Relaxed structures: amorphous Zr64Hf16Al12Si8 oxynitride with 13% N

A learned potential made each cell by melting and quenching, and DFT then relaxed it at 0 K.

A cell of the glass, with its volume free (Al4Hf6N8O56Si3Zr22), relaxed in r2SCAN+rVV10:
99
Lattice="10.7149 0 0 0 10.7149 0 0 0 10.7149" pbc="T T T"
O 8.202 2.965 0.131
Hf 7.077 7.418 0.065
Zr 0.42 6.595 0.242
Zr 10.199 2.998 0.524
Al 6.516 2.577 0.562
O 2.31 5.712 0.647
Zr 3.343 3.939 0.685
O 9.063 7.342 0.792
O 2.867 0.253 0.909
O 1.553 2.865 0.879
O 6.868 9.264 0.897
O 9.867 0.588 1.04
O 5.928 0.993 1.206
O 1.889 8.146 1.274
Zr 3.685 7.01 1.458
O 4.511 5.21 1.909
O 4.434 8.874 2.087
O 0.113 6.035 2.214
O 6.747 6.955 2.185
O 6.496 3.142 2.348
Hf 2.517 9.649 2.371
O 3.751 2.391 2.479
O 10.264 2.672 2.683
Al 5.416 1.684 2.827
Zr 1.652 2.145 2.81
O 8.383 5.059 2.772
Zr 9.052 7.051 2.763
O 8.55 9.281 2.85
Zr 6.346 9.047 2.903
Zr 9.576 0.265 3.038
Zr 6.244 5.033 3.042
N 0.955 0.154 3.187
O 2.082 4.154 3.535
O 2.855 7.123 3.566
O 6.108 0.157 3.736
Hf 1.252 5.949 3.923
Zr 8.9 3.618 4.061
O 10.65 7.571 4.057
O 8.387 1.571 4.241
O 3.163 9.814 4.315
O 4.796 5.072 4.483
O 5.286 2.281 4.595
O 5.561 8.016 4.575
O 2.221 1.885 4.795
O 8.125 7.661 4.805
Zr 3.584 3.369 4.862
O 7.204 4.324 4.945
O 10.307 4.722 4.975
O 10.031 10.009 5.175
Al 9.718 8.252 5.337
Zr 3.464 8.049 5.439
Zr 1.505 10.653 5.354
Zr 6.684 1.072 5.561
O 1.837 6.001 5.944
O 7.62 9.997 6.209
Hf 5.699 5.053 6.32
Zr 6.661 8.213 6.26
N 1.813 8.863 6.356
Al 9.369 0.152 6.639
O 0.203 1.197 6.593
N 4.023 3.913 6.815
O 10.079 7.289 6.776
N 4.793 9.325 6.779
O 8.271 1.586 6.879
Zr 10.601 5.247 6.967
O 2.773 0.685 7.077
O 5.275 1.284 7.142
O 7.326 6.34 7.082
N 4.587 6.706 7.051
Si 4.243 0.042 7.469
O 1.279 3.816 7.521
Zr 2.814 5.53 7.807
O 10.042 9.823 7.91
N 6.576 3.987 7.981
O 9.074 4.4 7.978
Zr 0.779 8.238 8.013
Hf 1.303 1.904 8.067
Si 7.675 5.236 8.252
O 0.77 6.165 8.583
Hf 4.858 3.048 8.669
Zr 4.559 8.097 8.685
Zr 8.08 2.334 8.775
O 2.671 7.561 8.853
O 6.625 8.586 9.061
N 4.231 10.294 9.203
O 10.343 1.96 9.333
O 1.465 0.06 9.375
O 3.437 4.51 9.373
O 8.26 0.23 9.477
N 6.289 1.769 9.475
O 3.082 1.968 9.479
O 7.648 5.881 9.693
Si 2.947 0.4 10.021
O 0.076 8.475 9.998
Zr 10.145 10.401 9.953
Zr 6.353 10.556 10.12
O 10.386 4.782 10.597
O 4.989 7.185 10.574
O 5.199 3.586 10.708

A cell of the glass, with its volume free (Al4Hf5N8O54Si3Zr22), relaxed in r2SCAN+rVV10:
96
Lattice="10.6431 0 0 0 10.6431 0 0 0 10.6431" pbc="T T T"
Zr 10.617 8.245 0.155
Hf 9.798 1.393 0.487
Hf 7.527 9.034 0.459
O 4.437 2.419 0.588
O 4.783 5.789 0.685
O 10.288 3.598 0.855
N 9.297 9.995 0.941
O 2.282 4.246 1.104
O 6.105 10.451 1.149
O 8.056 2.009 1.219
O 0.963 6.5 1.587
O 3.45 8.157 1.572
O 6.376 3.841 1.718
Zr 8.349 4.136 1.682
Zr 5.994 1.834 1.793
Zr 3.153 6.112 1.751
Zr 2.718 2.068 1.857
O 0.745 8.908 2.015
O 3.47 0.222 2.105
O 0.326 1.1 2.128
O 6.868 8.133 2.18
O 8.598 5.977 2.381
Zr 0.674 4.497 2.485
Al 10.18 10.123 2.739
O 4.402 2.56 3.112
Al 0.362 7.394 3.084
Hf 2.544 9.421 3.121
Zr 5.766 9.644 3.111
O 1.538 2.882 3.334
N 9.553 3.507 3.564
O 2.813 5.617 3.593
O 6.256 0.97 3.696
O 9.64 8.46 3.728
Al 10.634 1.903 3.838
Zr 7.894 7.272 3.78
O 9.254 0.64 3.898
N 0.133 5.829 4.033
O 0.998 10.387 4.101
N 4.219 9.082 4.212
O 1.585 7.903 4.264
O 7.178 9.25 4.524
Si 9.683 4.749 4.742
O 6.271 6.903 4.939
Hf 4.849 2.147 5.05
O 8.331 5.585 5.095
Zr 7.86 0.329 5.316
O 3.097 1.275 5.451
Zr 1.687 5.946 5.486
O 0.501 1.969 5.628
O 6.055 3.687 5.743
Zr 0.408 9.158 5.681
O 2.731 3.792 5.776
Zr 4.674 7.964 5.87
O 10.543 4.439 6.102
O 6.147 1.037 6.205
Si 2.051 2.287 6.167
O 2.8 7.571 6.387
Hf 6.795 5.555 6.512
O 4.756 5.996 6.537
O 0.3 7.309 6.516
O 9.246 9.884 6.489
O 8.453 1.727 6.809
O 1.545 9.765 7.198
O 5.691 8.873 7.31
O 4.494 2.52 7.373
Zr 10.053 2.84 7.398
Zr 6.68 2.654 7.532
O 8.209 4.189 7.541
Zr 3.8 4.546 7.478
O 2.008 5.507 7.639
N 1.77 2.25 7.885
N 7.595 6.938 7.915
Zr 1.604 7.578 8.185
O 5.827 4.62 8.314
Al 9.196 10.216 8.258
Si 6.746 8.319 8.398
Zr 1.314 0.223 8.939
O 10.341 4.109 8.936
O 10.428 9.138 8.901
O 7.686 9.618 8.922
N 9.973 1.098 9.021
Zr 8.947 5.809 9.087
O 3.427 7.304 9.134
Zr 3.982 1.832 9.248
O 3.679 10.531 9.223
O 6.082 2.228 9.432
O 3.545 3.988 9.45
O 0.276 6.607 9.478
Zr 1.467 3.676 9.827
O 5.948 8.239 9.873
O 1.815 9.04 10.066
Zr 3.918 8.762 10.267
Zr 5.648 4.334 10.38
O 7.755 4.798 10.384
N 1.831 1.762 10.498
O 8.713 7.446 10.541

A cell of the glass, with its volume free (Al5Hf6N9O56Si2Zr23), relaxed in r2SCAN+rVV10:
101
Lattice="10.8555 0 0 0 10.8555 0 0 0 10.8555" pbc="T T T"
Zr 9.6 2.171 0.171
Hf 1.033 6.978 0.21
Zr 9.381 9.228 0.374
O 6.293 1.337 0.578
Zr 8.429 5.556 0.725
O 9.892 7.197 0.688
Zr 1.156 0.011 0.754
Zr 4.812 4.127 0.801
O 2.781 7.568 1.203
O 2.852 3.135 1.318
O 3.359 10.753 1.364
O 0.338 1.806 1.522
O 5.042 8.469 1.554
O 7.829 9.201 1.74
Si 6.839 1.831 2.015
O 8.481 2.004 1.958
O 1.149 5.866 1.999
O 1.331 9.532 2.344
O 9.25 4.845 2.402
O 6.888 6.151 2.391
O 6.053 3.189 2.461
Al 2.803 6.305 2.492
N 4.015 4.989 2.633
O 9.956 10.514 2.56
Zr 3.348 9.295 2.754
O 6.697 0.518 2.985
Al 10.822 5.046 2.997
Hf 6.419 8.058 2.952
Al 8.25 10.319 3.13
Hf 10.173 1.76 3.337
Zr 2.972 3.162 3.415
O 0.825 3.521 3.518
O 3.695 1.314 3.835
Hf 5.875 4.952 3.795
O 2.785 7.381 3.875
Al 0.536 9.914 3.867
O 4.985 9.48 4.022
O 7.73 9.001 4.234
O 0.686 0.804 4.414
O 5.405 6.906 4.388
O 8.828 0.519 4.579
O 10.849 5.7 4.636
O 2.293 9.785 4.61
Zr 5.516 0.693 4.782
O 9.492 3.005 4.781
O 4.412 3.826 4.821
O 6.717 2.281 4.981
O 10.481 8.857 4.958
O 6.863 5.069 5.5
O 2.155 2.825 5.624
Zr 3.874 7.573 5.576
Zr 2.355 0.609 5.728
Zr 0.342 3.786 5.718
Hf 0.079 7.125 6.031
Zr 8.591 9.49 6.014
Zr 8.3 1.924 6.117
O 6.745 0.053 6.301
O 4.214 1.312 6.423
Zr 4.125 3.356 6.741
O 3.776 5.808 6.698
O 1.852 7.626 6.815
N 3.958 9.29 6.815
Si 7.002 4.621 7.02
O 7.073 8.544 6.984
O 10.453 2.53 7.123
O 9.451 7.842 7.104
O 9.155 0.224 7.186
O 8.535 4.084 7.158
N 0.454 5.296 7.228
N 1.385 10.833 7.464
N 6.037 3.336 7.591
Zr 5.655 9.819 7.838
O 6.654 5.848 8.048
Zr 2.275 5.788 8.144
O 2.761 3.779 8.228
Zr 2.434 9.221 8.16
Zr 10.642 0.871 8.4
Zr 7.889 7.537 8.634
Zr 9.991 4.284 8.684
O 5.805 0.564 9.073
O 5.757 8.2 9.061
O 8.546 2.246 9.215
O 9.169 6.016 9.188
Hf 6.502 2.489 9.428
O 2.443 7.464 9.41
O 0.329 2.634 9.522
O 8.445 9.175 9.566
O 3.804 9.735 9.595
Al 6.146 5.572 9.726
O 1.313 5.19 9.99
N 4.383 2.692 10.119
O 2.252 1.042 10.191
Zr 2.258 3.129 10.179
N 10.213 0.259 10.424
N 4.432 5.734 10.354
Zr 4.326 0.675 10.587
O 7.095 6.84 10.553
Zr 4.42 7.777 10.558
N 6.811 4.146 10.697
O 0.703 8.982 10.694
O 9.727 4.169 10.796

A cell of the glass, with its volume free (Al4Hf5N8O56Si3Zr23), relaxed in r2SCAN+rVV10:
99
Lattice="10.7862 0 0 0 10.7862 0 0 0 10.7862" pbc="T T T"
Zr 0.962 6.073 0.05
O 10.398 4.567 0.241
O 1.794 9.858 0.342
O 7.383 5.058 0.449
Hf 8.545 3.407 0.492
O 2.925 4.772 0.619
O 9.652 10.13 0.562
Zr 5.904 1.055 0.86
O 8.075 7.782 0.87
O 6.692 9.965 0.86
O 1.991 1.658 1.083
Zr 3.766 6.616 1.293
O 5.453 7.806 1.34
Si 2.399 0.085 1.431
O 4.603 2.579 1.456
O 7.193 2.396 1.68
O 4.017 10.644 1.658
O 1.673 6.792 1.939
Zr 7.023 6.406 1.968
O 5.243 5.357 2.233
Zr 8.393 9.557 2.197
O 9.438 3.117 2.392
Zr 0.434 1.937 2.502
O 9.586 0.516 2.833
Zr 5.229 9.304 2.772
O 1.452 10.753 2.794
N 6.869 0.012 3.201
Zr 4.608 3.677 3.2
O 8.358 5.595 3.28
O 7.212 8.077 3.327
O 0.646 3.856 3.376
N 3.715 7.921 3.4
Hf 7.972 1.774 3.475
O 2.895 5.16 3.53
Al 2.24 6.828 3.619
Al 9.733 4.474 3.701
O 9.797 8.757 3.66
O 2.888 2.661 3.784
O 6.264 2.866 4.027
Si 2.034 3.955 4.229
Zr 0.168 10.297 4.413
O 0.157 1.556 4.6
O 4.75 10.051 4.641
O 8.795 3.402 4.827
O 10.343 5.785 4.766
Zr 8.845 7.261 4.786
O 4.867 4.613 5.173
O 1.816 7.214 5.281
O 8.148 0.983 5.384
Zr 6.927 4.316 5.406
Zr 3.437 8.686 5.462
O 1.91 10.102 5.524
Zr 6.578 10.421 5.576
O 7.239 6.297 5.676
O 1.867 4.287 5.775
N 7.757 8.771 6.129
Zr 9.728 2.094 6.303
O 10.219 10.113 6.349
Zr 0.747 5.803 6.664
O 10.043 7.277 6.736
Al 6.482 7.447 6.859
N 4.983 8.575 6.907
O 10.227 4.021 7.032
O 3.379 2.592 7.126
Zr 4.186 4.431 7.051
N 5.817 0.613 7.212
N 6.585 3.768 7.224
N 0.606 1.608 7.511
O 2.849 5.945 7.528
Hf 1.164 10.312 7.457
O 5.408 6.113 7.589
Zr 9.002 8.688 7.698
O 2.672 8.945 7.807
O 8.62 1.54 7.954
Si 2.135 2.083 7.998
Hf 4.417 10.373 8.278
Zr 6.47 2.082 8.421
O 2.651 0.597 8.517
O 7.525 7.259 8.453
Zr 3.946 7.318 8.613
O 0.603 5.517 8.771
O 10.615 9.808 8.942
Hf 10.523 3.709 9.026
Zr 6.667 5.16 9.105
O 7.875 9.733 9.148
O 8.465 3.966 9.248
O 1.9 3.11 9.261
N 5.05 3.835 9.283
Zr 9.139 0.539 9.666
O 4.87 9.08 9.654
O 4.93 1.137 9.814
O 5.455 6.602 10.039
Zr 6.7 8.367 10.245
O 7.469 1.608 10.264
O 2.802 7.104 10.311
O 10.085 2.126 10.502
Zr 3.587 3.149 10.548
O 10.662 7.61 10.554
Al 0.241 9.265 10.651

A cell of the glass, with its volume free (Al4Hf6N8O56Si3Zr22), relaxed in r2SCAN+rVV10:
99
Lattice="10.586 0 0 0 10.586 0 0 0 10.586" pbc="T T T"
Hf 1.071 0.181 0.039
N 4.67 4.015 0.144
Si 0.445 3.71 0.459
O 7.903 2.233 0.564
O 1.949 7.078 0.684
O 0.436 2.087 0.792
O 7.897 8.022 0.846
O 2.72 9.848 0.899
N 1.981 4.339 1.046
O 5.179 9.035 1.398
N 9.967 4.505 1.549
Si 5.083 4.939 1.527
Zr 8.46 6.126 1.477
O 4.196 6.302 1.458
Zr 3.22 2.7 1.671
N 6.745 4.803 1.662
Hf 9.187 1.178 1.801
O 0.185 10.31 1.868
O 4.681 1.209 2.017
Zr 3.32 8.327 1.966
O 10.2 7.071 2.139
Zr 1.202 5.822 2.415
Zr 6.784 8.813 2.643
O 4.58 4.025 2.82
O 8.395 10.095 2.813
O 7.702 1.957 3.195
O 1.697 7.8 3.235
Zr 10.048 8.791 3.161
O 2.427 1.979 3.342
Al 9.693 3.916 3.275
O 8.057 7.45 3.333
O 10.261 2.28 3.373
Zr 6.675 3.651 3.618
O 8.319 4.959 3.642
O 3.353 9.525 3.634
Zr 4.161 0.726 3.912
O 2.542 5.412 3.88
O 5.286 7.603 3.913
O 0.134 4.988 4.238
O 5.982 10.186 4.192
O 0.604 10.174 4.445
O 5.484 2.074 4.834
Zr 4.321 5.973 4.771
Zr 0.883 1.576 4.864
O 5.791 4.68 5.122
Zr 2.053 8.798 5.117
Hf 7.53 1.062 5.157
N 10.101 7.982 5.151
Zr 8.922 6.276 5.306
O 7.873 3.126 5.411
O 2.758 0.896 5.547
O 9.576 0.992 5.74
Zr 1.488 5.129 5.776
Hf 5.969 8.654 5.783
O 7.753 9.702 5.803
O 7.279 7.135 5.937
O 2.509 6.97 5.969
O 3.393 4.409 6.057
O 3.902 9.244 6.256
Zr 9.762 9.652 6.43
O 1.063 3.092 6.469
Zr 4.845 3.185 6.454
O 4.938 6.731 6.525
O 10.504 5.771 6.869
O 1.264 9.541 6.921
O 6.98 1.578 7.123
O 8.113 5.117 7.071
Al 7.588 3.375 7.151
Zr 2.803 0.222 7.586
O 4.009 1.889 7.757
O 5.933 8.452 7.817
O 5.958 4.067 7.91
Zr 6.622 6.498 7.94
Zr 3.784 7.862 7.924
O 8.831 10.128 8.179
Al 1.324 2.989 8.277
O 8.443 7.427 8.357
Zr 9.49 5.322 8.648
O 1.331 1.24 8.668
O 8.293 3.117 8.761
O 2.869 3.873 8.785
O 2.032 6.882 8.839
N 3.712 9.671 9.004
O 4.706 6.457 9.139
Zr 7.737 1.013 9.161
Al 4.161 2.712 9.382
N 0.282 3.997 9.388
O 5.752 1.867 9.71
Hf 8.883 8.809 9.782
N 0.415 9.038 9.767
O 7.726 5.479 9.888
Si 0.98 7.513 9.971
O 6.747 10.096 10.046
Zr 3.125 5.472 10.093
O 10.158 6.666 10.124
Hf 6.843 3.675 10.309
O 9.28 0.258 10.504
O 3.205 1.631 10.49
Zr 4.79 10.565 10.578

A cell of the glass, with its volume free (Al4Hf5N8O54Si3Zr22), relaxed in r2SCAN+rVV10:
96
Lattice="10.6007 0 0 0 10.6007 0 0 0 10.6007" pbc="T T T"
N 1.799 3.739 0.026
Zr 6.964 6.43 0.032
O 1.35 0.837 0.357
Si 4.926 2.427 0.378
O 2.684 9.016 0.525
O 1.419 6.465 0.575
O 7.203 4.23 0.713
Zr 3.181 5.213 0.915
Zr 6.516 10.221 0.883
Al 2.948 0.21 1.026
O 8.503 0.123 1.127
O 8.562 6.844 1.074
O 0.06 9.051 1.141
O 10.143 4.596 1.212
O 5.393 6.118 1.45
O 4.583 10.265 1.632
Zr 0.766 3.07 1.82
O 4.992 2.781 1.976
Zr 1.536 8.167 2.129
O 2.631 1.198 2.597
N 2.513 3.993 2.577
Hf 6.578 4.072 2.687
Zr 9.412 6.146 2.672
N 3.058 6.647 2.697
O 6.706 10.091 2.898
Al 4.827 6.801 3.022
N 10.349 1.706 3.129
O 7.699 2.402 3.097
Zr 8.515 0.478 3.155
O 8.298 4.746 3.415
O 2.367 9.468 3.422
O 0.445 7.062 3.578
O 0.187 4.356 3.708
Zr 4.552 9.985 3.703
Hf 3.699 2.576 3.754
O 9.981 9.761 3.754
Zr 1.934 5.426 3.959
Zr 1.105 0.494 4.064
N 5.912 5.739 4.075
N 8.272 7.444 4.097
Hf 9.253 3.175 4.438
O 5.52 3.376 4.439
N 5.299 8.156 4.355
O 4.97 1.053 4.529
Si 6.736 7.15 4.687
O 2.284 1.86 5.119
O 3.26 4.213 5.078
Zr 9.691 8.408 5.228
O 8.263 1.288 5.286
Al 4.966 4.857 5.437
O 3.626 9.795 5.942
O 0.406 10.423 5.935
O 10.452 2.458 6.01
O 8.195 3.986 5.958
Zr 6.561 2.433 6.074
O 1.204 5.339 6.085
O 0.884 7.929 6.345
O 6.672 7.158 6.392
Zr 1.625 3.356 6.459
Zr 4.552 7.999 6.519
O 4.071 6.066 6.594
O 9.457 6.46 6.576
O 8.595 9.465 6.589
N 5.88 4.235 6.922
Si 0.428 6.484 6.951
Zr 9.359 0.904 7.093
Al 4.438 0.135 7.299
O 5.508 1.429 7.313
Zr 7.703 5.393 7.427
Zr 1.604 9.791 7.43
O 5.551 9.342 7.723
O 3.116 3.222 7.862
O 8.021 2.141 7.965
O 3.035 8.293 7.963
O 2.964 0.507 8.173
O 0.653 3.501 8.301
Zr 7.504 8.856 8.274
O 0.412 0.832 8.388
Zr 4.455 4.753 8.352
O 0.803 6.354 8.53
O 8.137 7.132 8.828
O 6.199 5.643 8.948
O 8.622 10.325 9.048
O 8.793 4.565 9.08
O 0.689 9.053 9.094
Zr 1.919 2.096 9.309
O 3.512 6.158 9.627
Hf 2.14 7.709 9.658
Zr 8.077 2.834 9.938
Zr 0.197 4.826 9.856
O 4.615 3.842 10.264
O 6.549 8.574 10.377
Hf 10.209 10.467 10.407
O 3.708 1.457 10.55
O 9.784 2.17 10.546
O 6.319 1.617 10.595
